Relaxed structures from a DFT study of the reaction H2O(g) → OH* + H* (dissociative adsorption; OH goes to the Si atom and H to the C atom) at an atom of a step's edge and the lower terrace's nearest (bare C and bare Si) on otherwise H-covered 4H-SiC(0001) with bilayer steps

They can include metastable forms and reference structures, such as a clean host or a free molecule. Learned potentials proposed many of the starting structures, and made any amorphous part.

A slab (C80H64OSi80), relaxed in r2SCAN+rVV10 with the first 96 atoms held:
225
Lattice="12.2996 0 0 0 21.3035 0 0 0 22.5" pbc="T T F"
H 0 1.775 6
H 3.075 1.775 6
H 6.15 1.775 6
H 9.225 1.775 6
H 1.537 4.438 6
H 4.612 4.438 6
H 7.687 4.438 6
H 10.762 4.438 6
H 0 7.101 6
H 3.075 7.101 6
H 6.15 7.101 6
H 9.225 7.101 6
H 1.537 9.764 6
H 4.612 9.764 6
H 7.687 9.764 6
H 10.762 9.764 6
H 0 12.427 6
H 3.075 12.427 6
H 6.15 12.427 6
H 9.225 12.427 6
H 1.537 15.09 6
H 4.612 15.09 6
H 7.687 15.09 6
H 10.762 15.09 6
H 0 17.753 6
H 3.075 17.753 6
H 6.15 17.753 6
H 9.225 17.753 6
H 1.537 20.416 6
H 4.612 20.416 6
H 7.687 20.416 6
H 10.762 20.416 6
C 0 1.775 7.08
C 3.075 1.775 7.08
C 6.15 1.775 7.08
C 9.225 1.775 7.08
C 1.537 4.438 7.08
C 4.612 4.438 7.08
C 7.687 4.438 7.08
C 10.762 4.438 7.08
C 0 7.101 7.08
C 3.075 7.101 7.08
C 6.15 7.101 7.08
C 9.225 7.101 7.08
C 1.537 9.764 7.08
C 4.612 9.764 7.08
C 7.687 9.764 7.08
C 10.762 9.764 7.08
C 0 12.427 7.08
C 3.075 12.427 7.08
C 6.15 12.427 7.08
C 9.225 12.427 7.08
C 1.537 15.09 7.08
C 4.612 15.09 7.08
C 7.687 15.09 7.08
C 10.762 15.09 7.08
C 0 17.753 7.08
C 3.075 17.753 7.08
C 6.15 17.753 7.08
C 9.225 17.753 7.08
C 1.537 20.416 7.08
C 4.612 20.416 7.08
C 7.687 20.416 7.08
C 10.762 20.416 7.08
Si 0 0 7.707
Si 3.075 0 7.707
Si 6.15 0 7.707
Si 9.225 0 7.707
Si 1.537 2.663 7.707
Si 4.612 2.663 7.707
Si 7.687 2.663 7.707
Si 10.762 2.663 7.707
Si 0 5.326 7.707
Si 3.075 5.326 7.707
Si 6.15 5.326 7.707
Si 9.225 5.326 7.707
Si 1.537 7.989 7.707
Si 4.612 7.989 7.707
Si 7.687 7.989 7.707
Si 10.762 7.989 7.707
Si 0 10.652 7.707
Si 3.075 10.652 7.707
Si 6.15 10.652 7.707
Si 9.225 10.652 7.707
Si 1.537 13.315 7.707
Si 4.612 13.315 7.707
Si 7.687 13.315 7.707
Si 10.762 13.315 7.707
Si 0 15.978 7.707
Si 3.075 15.978 7.707
Si 6.15 15.978 7.707
Si 9.225 15.978 7.707
Si 1.537 18.641 7.707
Si 4.612 18.641 7.707
Si 7.687 18.641 7.707
Si 10.762 18.641 7.707
C 0 0.006 9.546
C 3.075 0.006 9.546
C 6.15 0.006 9.546
C 9.225 0.006 9.546
C 1.537 2.649 9.578
C 4.612 2.649 9.578
C 7.687 2.649 9.578
C 10.762 2.649 9.578
C 0 5.297 9.6
C 3.075 5.296 9.6
C 6.15 5.297 9.6
C 9.225 5.297 9.601
C 1.538 7.969 9.601
C 4.612 7.969 9.601
C 7.687 7.968 9.602
C 10.762 7.968 9.602
C 0.001 10.645 9.609
C 6.149 10.645 9.609
C 9.225 10.644 9.608
C 3.075 10.652 9.616
C 1.541 13.32 9.594
C 4.61 13.321 9.593
C 7.687 13.321 9.594
C 10.763 13.321 9.594
C 0 15.995 9.601
C 3.075 15.996 9.598
C 6.15 15.995 9.602
C 9.225 15.994 9.6
C 1.537 18.677 9.65
C 4.613 18.677 9.65
C 7.687 18.676 9.649
C 10.762 18.676 9.649
Si 0 1.756 10.172
Si 3.075 1.756 10.172
Si 6.15 1.756 10.172
Si 9.225 1.756 10.172
Si 1.537 4.4 10.23
Si 4.612 4.401 10.23
Si 7.687 4.401 10.23
Si 10.762 4.401 10.23
Si 0.001 7.066 10.234
Si 3.075 7.066 10.234
Si 6.149 7.066 10.234
Si 9.225 7.066 10.234
Si 1.537 9.744 10.249
Si 4.613 9.744 10.25
Si 7.687 9.744 10.245
Si 10.763 9.744 10.245
Si 0 12.428 10.208
Si 3.076 12.428 10.202
Si 6.15 12.428 10.207
Si 9.225 12.428 10.205
Si 1.537 15.1 10.204
Si 4.612 15.101 10.202
Si 7.688 15.098 10.213
Si 10.761 15.098 10.214
Si 0 17.773 10.245
Si 3.075 17.774 10.244
Si 6.15 17.773 10.245
Si 9.225 17.771 10.245
Si 1.537 20.497 10.257
Si 4.613 20.497 10.258
Si 7.687 20.497 10.257
Si 10.762 20.497 10.257
H 6.162 12.468 11.697
H 9.225 12.464 11.697
H 12.287 12.467 11.698
H 1.547 15.095 11.699
H 4.601 15.092 11.698
H 7.687 15.092 11.704
H 10.763 15.092 11.704
H 0.001 17.735 11.736
H 3.075 17.733 11.736
H 6.149 17.736 11.737
H 9.225 17.735 11.736
O 3.079 12.395 11.858
C 0 1.587 12.048
C 3.075 1.587 12.048
C 6.15 1.587 12.048
C 9.225 1.586 12.048
C 1.537 4.292 12.116
C 4.613 4.292 12.116
C 7.688 4.292 12.116
C 10.762 4.292 12.116
C -0.001 6.989 12.12
C 3.075 6.988 12.12
C 6.151 6.989 12.12
C 9.225 6.991 12.12
C 1.535 9.627 12.121
C 4.616 9.626 12.121
C 7.687 9.634 12.119
C 10.762 9.634 12.119
Si 1.537 0.52 12.347
Si 4.612 0.52 12.347
Si 7.687 0.519 12.347
Si 10.762 0.519 12.347
H 3.133 13.242 12.312
H 1.552 10.645 12.533
H 4.598 10.643 12.533
H 7.686 10.648 12.543
H 10.764 10.648 12.543
Si 0 3.363 12.719
Si 3.075 3.363 12.719
Si 6.15 3.363 12.719
Si 9.225 3.363 12.719
Si 1.538 6.084 12.733
Si 4.612 6.084 12.733
Si 7.688 6.084 12.733
Si 10.762 6.084 12.733
Si 3.075 8.768 12.749
Si 9.225 8.769 12.749
Si 0 8.766 12.751
Si 6.15 8.766 12.751
H 1.538 21.2 13.697
H 4.612 21.2 13.697
H 7.688 21.199 13.697
H 10.762 21.2 13.697
H 0 3.35 14.209
H 9.225 3.35 14.209
H 3.075 3.35 14.209
H 6.15 3.35 14.209
H 1.537 6.091 14.225
H 4.613 6.091 14.225
H 7.688 6.091 14.225
H 10.762 6.091 14.225
H 3.075 8.766 14.24
H 6.157 8.765 14.242
H 9.225 8.772 14.24
H 12.293 8.766 14.241

A slab (C80H64OSi80), relaxed in r2SCAN+rVV10 with the first 96 atoms held:
225
Lattice="12.2996 0 0 0 21.3035 0 0 0 22.5" pbc="T T F"
H 0 1.775 6
H 3.075 1.775 6
H 6.15 1.775 6
H 9.225 1.775 6
H 1.537 4.438 6
H 4.612 4.438 6
H 7.687 4.438 6
H 10.762 4.438 6
H 0 7.101 6
H 3.075 7.101 6
H 6.15 7.101 6
H 9.225 7.101 6
H 1.537 9.764 6
H 4.612 9.764 6
H 7.687 9.764 6
H 10.762 9.764 6
H 0 12.427 6
H 3.075 12.427 6
H 6.15 12.427 6
H 9.225 12.427 6
H 1.537 15.09 6
H 4.612 15.09 6
H 7.687 15.09 6
H 10.762 15.09 6
H 0 17.753 6
H 3.075 17.753 6
H 6.15 17.753 6
H 9.225 17.753 6
H 1.537 20.416 6
H 4.612 20.416 6
H 7.687 20.416 6
H 10.762 20.416 6
C 0 1.775 7.08
C 3.075 1.775 7.08
C 6.15 1.775 7.08
C 9.225 1.775 7.08
C 1.537 4.438 7.08
C 4.612 4.438 7.08
C 7.687 4.438 7.08
C 10.762 4.438 7.08
C 0 7.101 7.08
C 3.075 7.101 7.08
C 6.15 7.101 7.08
C 9.225 7.101 7.08
C 1.537 9.764 7.08
C 4.612 9.764 7.08
C 7.687 9.764 7.08
C 10.762 9.764 7.08
C 0 12.427 7.08
C 3.075 12.427 7.08
C 6.15 12.427 7.08
C 9.225 12.427 7.08
C 1.537 15.09 7.08
C 4.612 15.09 7.08
C 7.687 15.09 7.08
C 10.762 15.09 7.08
C 0 17.753 7.08
C 3.075 17.753 7.08
C 6.15 17.753 7.08
C 9.225 17.753 7.08
C 1.537 20.416 7.08
C 4.612 20.416 7.08
C 7.687 20.416 7.08
C 10.762 20.416 7.08
Si 0 0 7.707
Si 3.075 0 7.707
Si 6.15 0 7.707
Si 9.225 0 7.707
Si 1.537 2.663 7.707
Si 4.612 2.663 7.707
Si 7.687 2.663 7.707
Si 10.762 2.663 7.707
Si 0 5.326 7.707
Si 3.075 5.326 7.707
Si 6.15 5.326 7.707
Si 9.225 5.326 7.707
Si 1.537 7.989 7.707
Si 4.612 7.989 7.707
Si 7.687 7.989 7.707
Si 10.762 7.989 7.707
Si 0 10.652 7.707
Si 3.075 10.652 7.707
Si 6.15 10.652 7.707
Si 9.225 10.652 7.707
Si 1.537 13.315 7.707
Si 4.612 13.315 7.707
Si 7.687 13.315 7.707
Si 10.762 13.315 7.707
Si 0 15.978 7.707
Si 3.075 15.978 7.707
Si 6.15 15.978 7.707
Si 9.225 15.978 7.707
Si 1.537 18.641 7.707
Si 4.612 18.641 7.707
Si 7.687 18.641 7.707
Si 10.762 18.641 7.707
C 0 0.006 9.546
C 3.075 0.006 9.546
C 6.15 0.006 9.546
C 9.225 0.006 9.546
C 1.537 2.649 9.578
C 4.612 2.649 9.578
C 7.687 2.649 9.578
C 10.762 2.649 9.578
C 0 5.297 9.601
C 3.075 5.296 9.6
C 6.15 5.297 9.601
C 9.225 5.297 9.601
C 1.538 7.968 9.601
C 4.612 7.968 9.602
C 7.687 7.968 9.602
C 10.762 7.968 9.602
C 0.001 10.645 9.61
C 6.149 10.644 9.609
C 9.225 10.644 9.609
C 3.075 10.652 9.616
C 1.54 13.321 9.593
C 4.608 13.32 9.594
C 7.687 13.321 9.594
C 10.762 13.321 9.594
C -0.001 15.995 9.602
C 3.075 15.996 9.599
C 6.15 15.995 9.601
C 9.225 15.994 9.6
C 1.537 18.677 9.65
C 4.613 18.677 9.65
C 7.687 18.676 9.65
C 10.762 18.676 9.65
Si 0 1.756 10.172
Si 3.075 1.756 10.172
Si 6.15 1.756 10.172
Si 9.225 1.756 10.172
Si 1.537 4.4 10.23
Si 4.612 4.4 10.23
Si 7.687 4.401 10.23
Si 10.762 4.401 10.23
Si 0.001 7.066 10.234
Si 3.075 7.066 10.234
Si 6.149 7.066 10.234
Si 9.225 7.066 10.234
Si 1.538 9.743 10.25
Si 4.613 9.744 10.249
Si 7.687 9.744 10.245
Si 10.763 9.744 10.245
Si 0 12.428 10.207
Si 3.072 12.429 10.203
Si 6.149 12.427 10.209
Si 9.224 12.428 10.205
Si 1.538 15.101 10.201
Si 4.613 15.1 10.206
Si 7.688 15.099 10.214
Si 10.761 15.099 10.214
Si 0 17.773 10.245
Si 3.075 17.774 10.244
Si 6.15 17.772 10.245
Si 9.225 17.772 10.245
Si 1.537 20.497 10.258
Si 4.613 20.497 10.258
Si 7.687 20.497 10.258
Si 10.762 20.497 10.258
H 6.162 12.465 11.699
H 9.225 12.464 11.697
H 12.29 12.47 11.698
H 1.55 15.09 11.697
H 4.606 15.099 11.7
H 7.688 15.092 11.704
H 10.763 15.092 11.704
H 0.001 17.736 11.737
H 3.075 17.734 11.736
H 6.149 17.735 11.737
H 9.225 17.735 11.736
O 3.061 12.394 11.859
C 0 1.587 12.048
C 3.075 1.587 12.048
C 6.15 1.587 12.048
C 9.225 1.587 12.048
C 1.537 4.292 12.117
C 4.613 4.292 12.117
C 7.688 4.292 12.117
C 10.762 4.292 12.117
C 3.075 6.988 12.121
C 6.151 6.989 12.121
C 9.225 6.991 12.121
C 12.298 6.988 12.121
C 1.534 9.625 12.121
C 4.615 9.627 12.121
C 7.687 9.634 12.119
C 10.762 9.634 12.12
Si 1.537 0.52 12.347
Si 4.612 0.52 12.347
Si 7.687 0.519 12.347
Si 10.762 0.519 12.347
H 2.896 13.224 12.314
H 1.553 10.642 12.532
H 4.598 10.645 12.533
H 7.685 10.649 12.543
H 10.764 10.648 12.544
Si 0 3.363 12.719
Si 3.075 3.363 12.719
Si 6.15 3.363 12.719
Si 9.225 3.363 12.719
Si 1.537 6.084 12.733
Si 4.613 6.084 12.734
Si 7.687 6.084 12.734
Si 10.762 6.084 12.734
Si 3.075 8.767 12.75
Si 0 8.765 12.751
Si 6.15 8.767 12.751
Si 9.224 8.769 12.75
H 1.537 21.201 13.698
H 4.612 21.201 13.698
H 7.687 21.201 13.698
H 10.762 21.201 13.698
H 0 3.35 14.209
H 3.075 3.35 14.209
H 6.15 3.35 14.209
H 9.225 3.349 14.209
H 1.537 6.091 14.225
H 4.613 6.091 14.225
H 7.688 6.091 14.225
H 10.761 6.091 14.225
H 3.075 8.766 14.24
H 6.156 8.767 14.242
H 9.225 8.772 14.24
H 12.292 8.765 14.242
